Relaxed surfaces of Al4CdB7 (P-3m1)

Miller indices refer to the conventional cell with roughly a = 3.0 Å, c = 30.9 Å. A slab's termination, or an adsorbate's site, needn't be the most stable one. Unless it was free, the lattice is the bulk crystal's, which may come from another functional.

A (0001) slab (8 Al, 14 B and 2 Cd atoms), relaxed in r2SCAN:
24
Lattice="2.9933 0 0 -1.4966 2.5922 0 0 0 42.3784" pbc="T T F"
Cd 1.497 0.864 7.235
Al 0 0 9.717
B 1.497 0.864 11.43
B 0 1.728 11.401
Al 0 0 13.023
B 1.497 0.864 14.672
B 0 1.728 14.683
Al 0 0 16.3
B 1.497 0.864 17.932
B 0 1.728 17.939
Al 0 0 19.562
B 1.497 0.864 21.188
B 0 1.728 21.19
Al 0 0 22.816
B 1.497 0.864 24.44
B 0 1.728 24.446
Al 0 0 26.079
B 1.497 0.864 27.695
B 0 1.728 27.706
Al 0 0 29.355
B 0 1.728 30.949
B 1.497 0.864 30.977
Al 0 0 32.661
Cd 0 1.728 35.143

A (01-18) slab (40 Al, 70 B and 10 Cd atoms), relaxed in r2SCAN with the first 46 atoms held:
120
Lattice="2.9933 0 0 0 37.0894 0 0 0 25.602" pbc="T T F"
Al 1.497 34.094 10.814
B 1.497 2.987 10.948
B 0 32.256 11.012
Al 0 1.162 11.137
Cd 1.497 12.09 11.063
B 0 7.127 11.283
B 1.497 36.403 11.341
Al 1.497 5.335 11.45
B 1.497 20.731 11.488
B 0 3.471 11.664
Al 0 9.535 11.744
Al 0 18.858 11.709
B 0 24.922 11.788
B 1.497 7.662 11.964
Al 1.497 23.058 12.003
B 1.497 29.079 12.112
B 0 21.266 12.17
Al 0 27.231 12.316
Cd 1.497 16.303 12.39
B 0 33.227 12.441
B 1.497 25.406 12.505
Al 1.497 31.389 12.639
B 1.497 0.287 12.769
B 0 29.555 12.833
Al 0 35.543 12.963
B 0 4.437 13.097
Cd 0 13.539 13.212
B 1.497 33.705 13.161
Al 1.497 2.611 13.286
B 1.497 8.576 13.432
B 0 0.763 13.49
Al 0 6.784 13.599
B 0 22.18 13.638
B 1.497 4.92 13.814
Al 1.497 10.984 13.893
Al 1.497 20.308 13.858
B 1.497 26.372 13.937
B 0 9.111 14.114
Al 0 24.508 14.152
B 1.497 22.716 14.319
B 0 30.529 14.261
Cd 0 17.753 14.539
Al 1.497 28.681 14.465
B 1.497 34.676 14.59
B 0 26.855 14.654
Al 0 32.838 14.788
Al 0 17.235 6.232
Al 1.497 20.821 6.846
B 1.497 18.693 6.899
B 0 22.21 7.506
B 0 18.894 7.669
Al 0 24.49 7.803
B 1.497 26.097 7.96
Cd 0 15.19 8.052
Cd 1.497 12.669 8.19
B 1.497 22.56 8.217
Al 1.497 28.524 8.189
B 0 30.187 8.301
Al 0 32.678 8.526
B 0 26.62 8.581
B 1.497 34.353 8.619
Cd 0 10.133 8.76
Al 1.497 36.819 8.839
B 0 1.405 8.936
B 1.497 30.743 8.889
Al 1.497 17.638 8.982
Al 0 3.838 9.177
B 1.497 5.504 9.248
B 0 34.904 9.211
B 0 19.325 9.361
B 1.497 1.959 9.528
Al 1.497 7.814 9.545
B 1.497 23.441 9.695
B 0 6.087 9.828
Al 0 21.564 9.756
B 0 27.605 10.006
B 1.497 19.746 10.077
Al 1.497 25.768 10.164
B 1.497 31.761 10.316
B 0 23.923 10.376
Al 0 29.931 10.502
B 0 35.92 10.638
B 1.497 28.087 10.704
B 0 1.755 14.898
B 1.497 31.012 14.964
Al 1.497 37.001 15.1
B 1.497 5.919 15.226
B 0 35.17 15.286
Al 0 4.074 15.438
B 0 10.096 15.524
B 1.497 2.237 15.596
Al 1.497 8.278 15.846
B 1.497 23.756 15.774
B 0 6.401 15.907
Al 0 22.028 16.057
B 0 27.884 16.074
B 1.497 10.518 16.241
B 0 24.339 16.354
Al 1.497 26.005 16.425
B 1.497 32.028 16.391
Al 0 12.204 16.62
B 1.497 28.438 16.665
B 0 36.189 16.713
Cd 1.497 19.709 16.842
Al 0 30.113 16.763
B 1.497 3.222 17.021
B 0 32.579 16.983
Al 1.497 34.254 17.076
B 1.497 36.745 17.301
Al 0 1.318 17.413
B 0 7.283 17.385
Cd 0 17.173 17.412
Cd 1.497 14.653 17.55
B 0 3.746 17.642
Al 1.497 5.352 17.799
B 1.497 10.948 17.933
B 1.497 7.632 18.096
B 0 11.149 18.703
Al 0 9.021 18.756
Al 1.497 12.608 19.37

A (01-19) slab (40 Al, 70 B and 10 Cd atoms), relaxed in r2SCAN with the first 40 atoms held:
120
Lattice="2.9933 0 0 -1.4966 38.5987 0 0 0 23.8436" pbc="T T F"
Al 0 3.385 10.074
Al 1.497 7.595 10.134
B 1.497 27.645 10.106
B 0 31.807 10.202
B 1.497 35.966 10.301
B 1.497 1.536 10.392
Cd 0 14.389 10.402
B 0 5.737 10.458
B 1.497 20.327 11.32
Cd 1.497 11.675 11.377
B 0 24.528 11.386
B 1.497 28.697 11.478
Al 0 18.469 11.645
B 0 32.856 11.576
Al 1.497 22.679 11.705
B 1.497 37.018 11.672
B 1.497 2.58 11.769
Al 0 26.863 11.784
B 0 6.732 11.873
Al 1.497 31.032 11.875
B 0 20.899 11.971
Al 0 35.198 11.968
Al 0 0.768 12.059
Al 1.497 4.952 12.139
B 1.497 25.051 12.075
Al 0 9.162 12.199
B 0 29.212 12.172
B 1.497 33.374 12.268
B 0 37.533 12.366
B 0 3.103 12.457
B 1.497 7.304 12.523
Cd 1.497 15.956 12.467
Cd 0 13.242 13.442
B 0 21.893 13.385
B 1.497 26.095 13.452
B 0 30.263 13.543
B 1.497 34.423 13.641
Al 1.497 20.036 13.71
B 0 38.585 13.737
Al 0 24.246 13.77
Al -0.003 15.796 6.915
B 1.494 17.332 7.244
Cd 1.496 8.217 7.433
Al 1.495 19.664 7.372
B -0.001 21.289 7.43
Al -0.001 23.766 7.515
B 1.496 25.434 7.516
Al 1.496 27.92 7.598
B 0 29.593 7.608
Cd 0.001 10.779 7.69
Al -0.001 32.092 7.698
B 1.496 33.765 7.704
Cd 1.497 13.365 7.841
Al 1.496 36.241 7.787
B 0 37.918 7.798
Al 1.497 1.759 7.904
B 0 3.435 7.87
B -0.002 17.765 7.895
Al -0.001 5.783 8.023
B 1.496 21.857 8.003
B 0 26.015 8.077
B 1.497 30.182 8.162
B 0 34.347 8.263
B 1.497 4.06 8.402
B 1.496 38.5 8.36
B -0.001 18.742 9.326
B 1.496 22.935 9.364
B 0 27.107 9.443
Al 1.494 16.96 9.549
B 1.497 31.274 9.536
Al -0.001 21.1 9.647
B 0 35.439 9.631
B 0 1.008 9.721
Al 1.496 25.288 9.73
B 1.497 5.192 9.793
Al 0 29.463 9.817
Al 1.497 33.625 9.916
B 1.496 19.299 9.956
B 0 23.459 10.029
Al 0 37.782 10.012
B 0 4.172 13.814
Al 1.497 28.448 13.832
B 1.498 8.332 13.888
Al 0 32.604 13.928
Al 1.497 36.767 14.026
Al 1.497 2.343 14.114
B 1.497 22.439 14.05
B 0 26.623 14.123
Al 0.001 6.531 14.197
B 1.497 30.791 14.212
Al 1.499 10.671 14.294
B 0 34.956 14.307
B 0 0.524 14.401
B 1.497 4.696 14.479
B 0.001 8.888 14.517
B 1.496 23.571 15.441
B 0 27.729 15.483
B 1.497 31.883 15.581
B 0 36.048 15.682
B 0 1.616 15.767
B 1.498 5.774 15.84
Al 0.001 21.848 15.82
B 0.002 9.866 15.948
Al 1.496 25.872 15.939
Cd 1.496 14.266 16.003
B 0 24.196 15.974
B 1.497 28.311 16.045
Al 0 29.988 16.057
B 0.001 32.464 16.14
Al 1.498 34.138 16.145
Cd -0.001 16.852 16.153
B 1.497 36.636 16.235
Al 0 38.309 16.246
B 1.497 2.196 16.328
Al 0.001 3.865 16.329
B 0.001 6.342 16.414
Cd 1.497 19.414 16.411
Al 1.498 7.966 16.471
B 1.499 10.298 16.6
Al 0.003 11.835 16.929

A (10-14) slab (40 Al, 70 B and 10 Cd atoms), relaxed in r2SCAN with the first 48 atoms held:
120
Lattice="2.9933 0 0 0 32.4511 0 0 0 26.7325" pbc="T T F"
B 1.497 19.553 11.046
B 0 0.872 11.13
Al 0 6.097 11.068
Cd 0 12.161 11.289
B 1.497 4.242 11.355
Al 1.497 31.512 11.431
B 1.497 26.325 11.506
B 0 29.693 11.73
Al 0 24.497 11.801
B 0 19.336 11.885
Al 0 9.241 12.128
Al 1.497 17.412 12.148
B 1.497 22.687 12.103
B 0 3.967 12.173
B 1.497 7.317 12.391
Al 1.497 2.156 12.475
B 1.497 29.412 12.547
B 0 0.329 12.771
Al 0 27.592 12.845
B 0 22.411 12.922
Cd 1.497 14.492 12.987
B 1.497 25.781 13.146
B 0 7.1 13.23
Al 1.497 20.556 13.208
Al 1.497 5.269 13.524
B 0 18.724 13.502
B 1.497 0.044 13.586
Cd 1.497 11.333 13.745
B 0 3.414 13.811
Al 0 30.684 13.888
B 0 25.496 13.962
B 1.497 28.864 14.186
B 1.497 18.508 14.341
Al 1.497 23.669 14.258
B 1.497 3.138 14.63
Al 1.497 8.413 14.585
Al 0 16.584 14.604
B 0 21.858 14.559
B 0 6.489 14.848
Al 0 1.328 14.931
B 0 28.583 15.003
B 1.497 31.951 15.227
Al 1.497 26.764 15.301
Cd 0 13.664 15.443
B 1.497 21.582 15.378
B 0 24.953 15.603
B 1.497 6.272 15.687
Al 0 19.728 15.664
Al 0 9.756 6.53
B 1.497 8.519 7.446
Cd 1.497 11.976 7.417
B 1.497 23.929 7.497
Al 1.497 3.601 7.632
Al 0 32.371 7.594
B 1.497 30.879 7.656
Al 0 29.178 7.785
B 0 2.009 7.913
Al 1.497 21.834 7.929
B 0 24.034 7.979
B 0 8.401 8.22
B 1.497 27.589 8.315
Al 1.497 6.635 8.498
B 1.497 1.709 8.709
B 0 20.52 8.679
Cd 0 13.956 8.811
B 0 5.063 8.879
B 0 27.183 9.01
Al 1.497 25.475 9.155
B 1.497 30.544 9.299
B 1.497 20.197 9.424
Al 1.497 9.89 9.546
Cd 1.497 16.18 9.646
Al 0 18.494 9.618
B 1.497 4.725 9.701
B 0 23.573 9.687
B 0 8.131 9.935
Al 0 2.869 10.025
B 0 30.262 10.111
B 1.497 1.159 10.348
Al 1.497 28.46 10.381
B 1.497 23.299 10.473
Al 0 21.489 10.719
B 0 26.607 10.698
B 1.497 7.869 10.751
Al 0 4.336 16.013
B 1.497 17.955 15.981
B 0 31.669 16.035
B 1.497 2.526 16.259
B 1.497 24.666 16.385
Al 1.497 29.816 16.352
B 0 28.014 16.622
Al 0 22.956 16.708
B 0 17.694 16.797
B 0 2.252 17.045
B 1.497 21.1 17.031
Al 0 7.331 17.115
Cd 1.497 9.644 17.086
Al 1.497 15.934 17.186
B 1.497 5.628 17.309
B 1.497 27.732 17.433
Al 1.497 0.35 17.578
B 0 31.093 17.723
Cd 0 11.869 17.921
B 0 20.761 17.853
B 1.497 24.116 18.024
B 0 5.305 18.053
Al 1.497 19.19 18.234
B 1.497 30.687 18.417
B 0 17.423 18.513
B 0 1.791 18.753
Al 1.497 3.991 18.804
B 0 23.815 18.82
Al 0 29.098 18.948
Al 1.497 22.224 19.1
Al 0 25.905 19.139
B 1.497 27.397 19.077
B 1.497 1.896 19.235
Cd 1.497 13.849 19.315
B 1.497 17.306 19.287
Al 0 16.069 20.202

A (01-13) slab (40 Al, 70 B and 10 Cd atoms), relaxed in r2SCAN with the first 60 atoms held:
120
Lattice="2.9933 0 0 -1.4966 31.7181 0 0 0 29.3472" pbc="T T F"
B 0 22.406 11.637
B 0 0.85 11.741
B 1.497 25.824 11.664
B 1.497 4.211 11.782
B 1.497 10.947 11.861
Al 0 27.606 12.105
Al 0 6.019 12.216
B 1.497 22.678 12.46
B 1.497 29.413 12.539
B 1.497 1.057 12.58
B 1.497 7.801 12.657
B 0 11.219 12.684
Al 0 24.421 12.91
Al 0 2.853 13.017
Al 1.497 13.056 13.11
Cd 0 15.69 13.336
B 1.497 26.247 13.339
B 0 29.616 13.379
B 1.497 4.644 13.455
B 0 8.013 13.495
Cd 1.497 18.57 13.499
Al 0 21.204 13.724
Al 1.497 31.408 13.817
Al 1.497 9.84 13.924
B 1.497 23.041 14.15
B 0 26.46 14.177
B 1.497 1.486 14.254
B 0 4.847 14.295
B 0 11.582 14.375
Al 1.497 28.241 14.618
Al 1.497 6.655 14.729
B 0 23.314 14.973
B 0 1.692 15.093
B 0 30.049 15.052
B 0 8.436 15.17
B 1.497 11.855 15.197
Al 1.497 25.056 15.423
Al 1.497 3.488 15.53
Al 0 13.692 15.624
Cd 1.497 16.326 15.849
B 0 26.883 15.853
B 1.497 30.252 15.892
B 0 5.28 15.968
B 1.497 8.649 16.008
Cd 0 19.206 16.012
Al 1.497 21.84 16.237
Al 1.497 0.325 16.33
Al 0 10.475 16.437
B 0 23.677 16.663
B 1.497 27.095 16.69
B 0 2.121 16.767
B 1.497 5.483 16.808
B 1.497 12.218 16.888
Al 0 28.877 17.131
Al 0 7.29 17.242
B 1.497 23.949 17.486
B 1.497 2.328 17.606
B 1.497 30.685 17.565
B 1.497 9.072 17.683
B 0 12.49 17.71
Al 0 4.945 7.303
B 1.497 6.588 7.73
Al 0 21.119 8.141
B 1.497 3.641 8.417
B 0 6.819 8.467
Al 1.497 8.65 8.71
Al 1.497 30.097 8.937
Cd 1.497 18.853 9.028
B 1.497 22.33 9.129
B 0 3.647 9.207
B 1.497 0.019 9.298
B 0 10.113 9.408
Al 1.497 5.433 9.77
B 0 22.374 9.904
B 0 0.388 10.02
Al 1.497 24.299 10.047
Al 1.497 2.123 10.053
B 0 28.86 10.078
B 0 7.158 10.184
B 1.497 10.432 10.165
Al 0 12.11 10.492
Cd 1.497 14.46 10.529
Cd 0 16.938 10.562
B 0 25.582 10.917
B 1.497 28.939 10.855
B 0 3.969 10.967
B 1.497 7.356 11.011
Al 1.497 20.814 11.085
Al 0 9.133 11.422
Al 0 30.797 11.362
Al 0 25.763 17.925
Al 0 4.099 17.985
Al 1.497 14.082 18.262
B 1.497 27.54 18.336
B 0 9.314 18.43
B 0 30.927 18.38
B 1.497 5.957 18.492
Cd 0 17.958 18.785
Cd 1.497 20.436 18.818
Al 0 22.786 18.855
B 1.497 24.464 19.182
B 0 27.738 19.164
Al 0 1.055 19.294
B 1.497 2.79 19.327
B 0 6.036 19.269
Al 1.497 10.597 19.3
B 0 12.522 19.443
Al 1.497 29.463 19.578
B 0 24.783 19.939
B 0 3.159 20.049
B 0 31.249 20.141
B 1.497 12.566 20.218
Cd 1.497 16.043 20.319
Al 1.497 4.799 20.41
Al 1.497 26.246 20.638
B 0 28.077 20.881
B 1.497 31.255 20.93
Al 0 13.777 21.206
B 1.497 28.307 21.618
Al 0 29.951 22.044
